Relaxed structures: P63/mmc Ti2AlN(0001) on I-42d CuGaTe2(103)

8 cells of Ti2AlN(0001) on 1 of CuGaTe2(103), with [11-20] along [010]; the film is strained by +4.9% and +0.9% in the plane and −1.4% along its normal. The learned potential PET-MAD placed the film on the substrate, for up to three pairs of terminations. DFT then relaxed up to 6 Å on each side of the interface, with the rest of the substrate held and the rest of the film rigid, and the same atoms of each slab alone.

The interface (16 Al, 14 Cu, 14 Ga, 16 N, 28 Te and 32 Ti atoms), relaxed in r2SCAN+rVV10:
120
Lattice="6.003 0 0 -3.0015 10.8125 0 0 0 50.4" pbc="T T F"
Te -1.651 6.221 7.664
Te 4.419 2.009 8.501
Ga -0.498 4.366 8.803
Te 1.428 8.632 9.411
Ga 5.609 0.08 9.727
Cu 3.094 6.653 9.85
Te 1.583 4.574 10.376
Cu 3.085 2.483 10.68
Te 1.605 0.454 11.307
Ga 0.019 9.018 11.596
Te -1.593 7 12.038
Ga 0.019 4.947 12.463
Te 4.501 2.816 12.815
Cu 0 0.785 13.286
Te 1.57 9.519 13.701
Cu 3.002 7.441 14.117
Te 1.501 5.42 14.571
Ga 3.002 3.285 14.948
Te 1.432 1.206 15.363
Ga 0 9.941 15.778
Te -1.501 7.805 16.156
Cu 0 5.784 16.609
Te 4.571 3.706 17.025
Cu 0 1.628 17.44
Te 1.501 10.42 17.894
Ga 3.002 8.284 18.271
Te 1.432 6.206 18.686
Ga 3.002 4.128 19.102
Te 1.501 1.992 19.479
Cu 0 10.784 19.932
Te -1.432 8.705 20.348
Cu 0 6.627 20.763
Te 4.502 4.606 21.217
Ga 0 2.471 21.594
Te 4.433 0.393 22.009
Ga 3.002 9.127 22.425
Te 1.501 6.991 22.802
Cu 3.002 4.97 23.256
Te 1.57 2.892 23.671
Cu 3.002 0.814 24.087
Te -1.501 9.606 24.54
Ga 0 7.47 24.917
Te 4.438 5.401 25.296
Ga 0.012 3.373 25.746
Te 4.593 1.206 26.001
Cu 2.921 9.951 26.531
Te 1.589 7.84 27.001
Cu 2.939 5.689 27.312
Ga 2.663 1.097 27.873
Te 1.539 3.633 27.87
Te -1.556 6.019 29.486
Ga 0.746 8.058 29.524
Te 3.121 10.144 29.508
Te 4.509 2.425 29.639
Cu 1.637 5.646 29.588
Cu -0.229 10.361 29.669
Ti 0.005 1.302 31.652
Ti 2.963 1.319 31.709
Ti 1.47 3.996 31.669
Ti 4.472 4.091 31.692
Ti 0.017 6.679 31.66
Ti 2.926 6.699 31.675
Ti -1.484 9.43 31.709
Ti 1.447 9.416 31.661
N 1.477 0.382 32.806
N 4.491 0.425 32.753
N -0.026 3.13 32.778
N 2.978 3.14 32.786
N -1.537 5.848 32.826
N 1.477 5.789 32.835
N -0.013 8.493 32.812
N 2.976 8.512 32.766
Ti 1.471 2.204 33.925
Ti 4.489 2.222 33.914
Ti -0.027 4.923 33.946
Ti 2.977 4.92 33.946
Ti -1.527 7.622 33.936
Ti 1.479 7.628 33.939
Ti -0.008 10.323 33.941
Ti 2.976 10.323 33.927
Al -0.023 1.287 36.143
Al 2.979 1.287 36.143
Al 1.478 3.99 36.143
Al 4.48 3.99 36.143
Al -0.023 6.694 36.143
Al 2.979 6.694 36.143
Al -1.523 9.397 36.143
Al 1.478 9.397 36.143
Ti 1.476 2.2 38.327
Ti 4.478 2.2 38.327
Ti -0.024 4.903 38.327
Ti 2.977 4.903 38.327
Ti -1.525 7.606 38.327
Ti 1.476 7.606 38.327
Ti -0.024 10.309 38.327
Ti 2.977 10.309 38.327
N 1.476 0.401 39.45
N 4.477 0.401 39.45
N -0.025 3.104 39.45
N 2.977 3.104 39.45
N -1.526 5.807 39.45
N 1.476 5.807 39.45
N -0.025 8.511 39.45
N 2.977 8.511 39.45
Ti -0.024 1.3 40.593
Ti 2.978 1.3 40.593
Ti 1.477 4.004 40.593
Ti 4.479 4.004 40.593
Ti -0.024 6.707 40.593
Ti 2.978 6.707 40.593
Ti -1.524 9.41 40.593
Ti 1.477 9.41 40.593
Al 1.48 2.226 42.797
Al 4.482 2.226 42.797
Al -0.02 4.929 42.797
Al 2.981 4.929 42.797
Al -1.521 7.633 42.797
Al 1.48 7.633 42.797
Al -0.02 10.336 42.797
Al 2.981 10.336 42.797

The slab of I-42d CuGaTe2(103) alone (14 Cu, 14 Ga and 28 Te atoms), relaxed in r2SCAN+rVV10:
56
Lattice="6.003 0 0 -3.0015 10.8125 0 0 0 36" pbc="T T F"
Te -1.651 6.221 6.517
Te 4.419 2.009 7.354
Ga -0.498 4.366 7.656
Te 1.428 8.632 8.264
Ga 5.609 0.08 8.58
Cu 3.094 6.653 8.703
Te 1.583 4.574 9.229
Cu 3.085 2.483 9.532
Te 1.605 0.454 10.16
Ga 0.019 9.018 10.449
Te -1.593 7 10.891
Ga 0.019 4.947 11.316
Te 4.501 2.816 11.668
Cu 0 0.785 12.139
Te 1.57 9.519 12.555
Cu 3.002 7.441 12.97
Te 1.501 5.42 13.424
Ga 3.002 3.285 13.801
Te 1.432 1.206 14.216
Ga 0 9.941 14.632
Te -1.501 7.805 15.009
Cu 0 5.784 15.462
Te 4.571 3.706 15.878
Cu 0 1.628 16.293
Te 1.501 10.42 16.747
Ga 3.002 8.284 17.124
Te 1.432 6.206 17.539
Ga 3.002 4.128 17.955
Te 1.501 1.992 18.332
Cu 0 10.784 18.785
Te -1.432 8.705 19.201
Cu 0 6.627 19.616
Te 4.502 4.606 20.07
Ga 0 2.471 20.447
Te 4.433 0.393 20.863
Ga 3.002 9.127 21.278
Te 1.501 6.991 21.655
Cu 3.002 4.97 22.109
Te 1.57 2.892 22.524
Cu 3.002 0.814 22.939
Te -1.501 9.606 23.393
Ga 0 7.47 23.77
Te 4.418 5.406 24.212
Ga 0.021 3.344 24.606
Te 4.502 1.223 24.971
Cu 2.959 9.992 25.405
Te 1.592 7.857 25.861
Cu 3.142 5.806 26.421
Te 1.482 3.817 26.74
Ga 3.105 1.74 27.157
Te -1.476 10.391 27.403
Ga -0.432 7.993 27.491
Cu -0.529 3.987 28.259
Cu -0.159 0.669 28.75
Te -1.678 6.193 28.678
Te 4.147 2.202 29.476

The strained slab of P63/mmc Ti2AlN(0001) alone (16 Al, 16 N and 32 Ti atoms), relaxed in r2SCAN+rVV10:
64
Lattice="6.003 0 0 -3.0015 10.8125 0 0 0 25.6" pbc="T T F"
Ti 0.018 1.33 7.231
Ti 3.019 1.33 7.231
Ti 1.518 4.033 7.231
Ti 4.52 4.033 7.231
Ti 0.018 6.736 7.231
Ti 3.019 6.736 7.231
Ti -1.483 9.439 7.231
Ti 1.518 9.439 7.231
N 1.519 0.43 8.321
N 4.52 0.43 8.321
N 0.018 3.133 8.321
N 3.019 3.133 8.321
N -1.483 5.836 8.321
N 1.519 5.836 8.321
N 0.018 8.539 8.321
N 3.019 8.539 8.321
Ti 1.518 2.235 9.46
Ti 4.52 2.235 9.46
Ti 0.018 4.938 9.46
Ti 3.019 4.938 9.46
Ti -1.483 7.641 9.46
Ti 1.518 7.641 9.46
Ti 0.018 10.345 9.46
Ti 3.019 10.345 9.46
Al 0.018 1.312 11.684
Al 3.019 1.312 11.684
Al 1.518 4.015 11.684
Al 4.52 4.015 11.684
Al 0.018 6.718 11.684
Al 3.019 6.718 11.684
Al -1.483 9.421 11.684
Al 1.518 9.421 11.684
Ti 1.517 2.224 13.867
Ti 4.518 2.224 13.867
Ti 0.016 4.927 13.867
Ti 3.018 4.927 13.867
Ti -1.485 7.631 13.867
Ti 1.517 7.631 13.867
Ti 0.016 10.334 13.867
Ti 3.018 10.334 13.867
N 1.516 0.425 14.991
N 4.518 0.425 14.991
N 0.015 3.129 14.991
N 3.017 3.129 14.991
N -1.485 5.832 14.991
N 1.516 5.832 14.991
N 0.015 8.535 14.991
N 3.017 8.535 14.991
Ti 0.016 1.325 16.133
Ti 3.018 1.325 16.133
Ti 1.517 4.028 16.133
Ti 4.519 4.028 16.133
Ti 0.016 6.731 16.133
Ti 3.018 6.731 16.133
Ti -1.484 9.434 16.133
Ti 1.517 9.434 16.133
Al 1.521 2.251 18.338
Al 4.522 2.251 18.338
Al 0.02 4.954 18.338
Al 3.021 4.954 18.338
Al -1.481 7.657 18.338
Al 1.521 7.657 18.338
Al 0.02 10.36 18.338
Al 3.021 10.36 18.338

The interface (16 Al, 14 Cu, 14 Ga, 16 N, 28 Te and 32 Ti atoms), relaxed in r2SCAN+rVV10:
120
Lattice="6.003 0 0 -3.0015 10.8125 0 0 0 50.4" pbc="T T F"
Te 1.122 4.409 7.615
Te 1.323 0.421 8.398
Cu 2.823 5.943 8.362
Cu 2.476 2.634 8.83
Ga -0.434 9.448 9.615
Te -1.478 7.041 9.709
Ga 0.08 4.872 9.934
Te 4.49 2.782 10.36
Cu 0.183 0.795 10.681
Te 1.598 9.581 11.237
Cu 2.935 7.433 11.696
Te 1.489 5.373 12.118
Ga 3.028 3.264 12.483
Te 1.432 1.206 12.909
Ga 0 9.941 13.324
Te -1.501 7.805 13.701
Cu 0 5.784 14.155
Te 4.571 3.706 14.57
Cu 0 1.628 14.986
Te 1.501 10.42 15.439
Ga 3.002 8.284 15.816
Te 1.432 6.206 16.232
Ga 3.002 4.128 16.647
Te 1.501 1.992 17.024
Cu 0 10.784 17.478
Te -1.432 8.705 17.893
Cu 0 6.627 18.309
Te 4.502 4.606 18.762
Ga 0 2.471 19.14
Te 4.433 0.393 19.555
Ga 3.002 9.127 19.971
Te 1.501 6.991 20.348
Cu 3.002 4.97 20.801
Te 1.57 2.892 21.217
Cu 3.002 0.814 21.632
Te -1.501 9.606 22.086
Ga 0 7.47 22.463
Te 4.433 5.392 22.878
Ga 0 3.314 23.294
Te 4.502 1.178 23.671
Cu 3.002 9.97 24.124
Te 1.57 7.891 24.54
Cu 3.05 5.869 24.951
Te 1.594 3.831 25.334
Ga 2.915 1.617 25.727
Te -1.547 10.274 26.126
Ga 0.187 8.335 26.864
Te -1.495 6.265 27.084
Cu -0.009 4.227 27.215
Te 4.689 2.066 27.616
Cu 2.841 10.66 28.075
Te 1.521 4.96 29.45
Te 1.531 8.912 29.379
Te 1.744 0.43 29.67
Ga -1.592 5.988 29.693
Ga 3.895 3.198 29.772
Ti 1.735 7.312 31.583
Ti 0.112 4.619 31.719
Ti 3.183 4.645 31.747
Ti 0.238 10.083 31.673
Ti 3.16 10.084 31.693
Ti 1.702 2.011 31.771
Ti -1.334 7.372 31.813
Ti 4.72 1.942 31.878
N 0.188 6.446 32.795
N 1.704 9.133 32.829
N -1.302 9.193 32.79
N 0.225 1.027 32.874
N 3.185 1.053 32.857
N 4.665 3.74 32.909
N 1.674 3.784 32.868
N 3.186 6.456 32.855
Ti 0.208 8.255 33.947
Ti 1.705 0.129 33.961
Ti 4.699 0.12 33.992
Ti 0.203 2.859 34.016
Ti 3.177 2.865 34.026
Ti -1.312 5.547 33.997
Ti 1.677 5.577 33.965
Ti 3.187 8.262 33.965
Al 1.692 1.922 36.195
Al 4.694 1.922 36.195
Al 0.191 4.625 36.195
Al 3.193 4.625 36.195
Al -1.309 7.328 36.195
Al 1.692 7.328 36.195
Al 0.191 10.031 36.195
Al 3.193 10.031 36.195
Ti 1.69 0.132 38.379
Ti 4.692 0.132 38.379
Ti 0.19 2.835 38.379
Ti 3.191 2.835 38.379
Ti -1.311 5.538 38.379
Ti 1.69 5.538 38.379
Ti 0.19 8.241 38.379
Ti 3.191 8.241 38.379
N 0.189 1.036 39.502
N 3.191 1.036 39.502
N 1.69 3.739 39.502
N 4.691 3.739 39.502
N 0.189 6.442 39.502
N 3.191 6.442 39.502
N -1.312 9.145 39.502
N 1.69 9.145 39.502
Ti 1.691 1.935 40.645
Ti 4.692 1.935 40.645
Ti 0.19 4.638 40.645
Ti 3.192 4.638 40.645
Ti -1.311 7.341 40.645
Ti 1.691 7.341 40.645
Ti 0.19 10.045 40.645
Ti 3.192 10.045 40.645
Al 1.694 0.158 42.849
Al 4.696 0.158 42.849
Al 0.194 2.861 42.849
Al 3.195 2.861 42.849
Al -1.307 5.564 42.849
Al 1.694 5.564 42.849
Al 0.194 8.267 42.849
Al 3.195 8.267 42.849

The slab of I-42d CuGaTe2(103) alone (14 Cu, 14 Ga and 28 Te atoms), relaxed in r2SCAN+rVV10:
56
Lattice="6.003 0 0 -3.0015 10.8125 0 0 0 36" pbc="T T F"
Te 1.122 4.409 6.517
Te 1.323 0.421 7.3
Cu 2.823 5.943 7.264
Cu 2.476 2.634 7.732
Ga -0.434 9.448 8.517
Te -1.478 7.041 8.611
Ga 0.08 4.872 8.836
Te 4.49 2.782 9.261
Cu 0.183 0.795 9.583
Te 1.598 9.581 10.139
Cu 2.935 7.433 10.598
Te 1.489 5.373 11.02
Ga 3.028 3.264 11.385
Te 1.432 1.206 11.811
Ga 0 9.941 12.226
Te -1.501 7.805 12.603
Cu 0 5.784 13.057
Te 4.571 3.706 13.472
Cu 0 1.628 13.888
Te 1.501 10.42 14.341
Ga 3.002 8.284 14.718
Te 1.432 6.206 15.134
Ga 3.002 4.128 15.549
Te 1.501 1.992 15.926
Cu 0 10.784 16.38
Te -1.432 8.705 16.795
Cu 0 6.627 17.211
Te 4.502 4.606 17.665
Ga 0 2.471 18.042
Te 4.433 0.393 18.457
Ga 3.002 9.127 18.872
Te 1.501 6.991 19.25
Cu 3.002 4.97 19.703
Te 1.57 2.892 20.119
Cu 3.002 0.814 20.534
Te -1.501 9.606 20.988
Ga 0 7.47 21.365
Te 4.433 5.392 21.78
Ga 0 3.314 22.196
Te 4.502 1.178 22.573
Cu 3.002 9.97 23.026
Te 1.57 7.891 23.442
Cu 3 5.807 23.866
Te 1.501 3.78 24.332
Ga 3.025 1.65 24.688
Te -1.601 10.417 25.11
Ga 0.024 8.406 25.543
Te -1.391 6.145 25.835
Cu 0.066 4.111 26.459
Te 4.587 2.024 26.777
Cu -2.915 10.738 27.301
Ga 2.617 6.522 27.403
Te 1.434 8.782 27.737
Ga 2.497 2.229 28.332
Te 1.419 4.595 28.616
Te 1.361 0.377 29.467
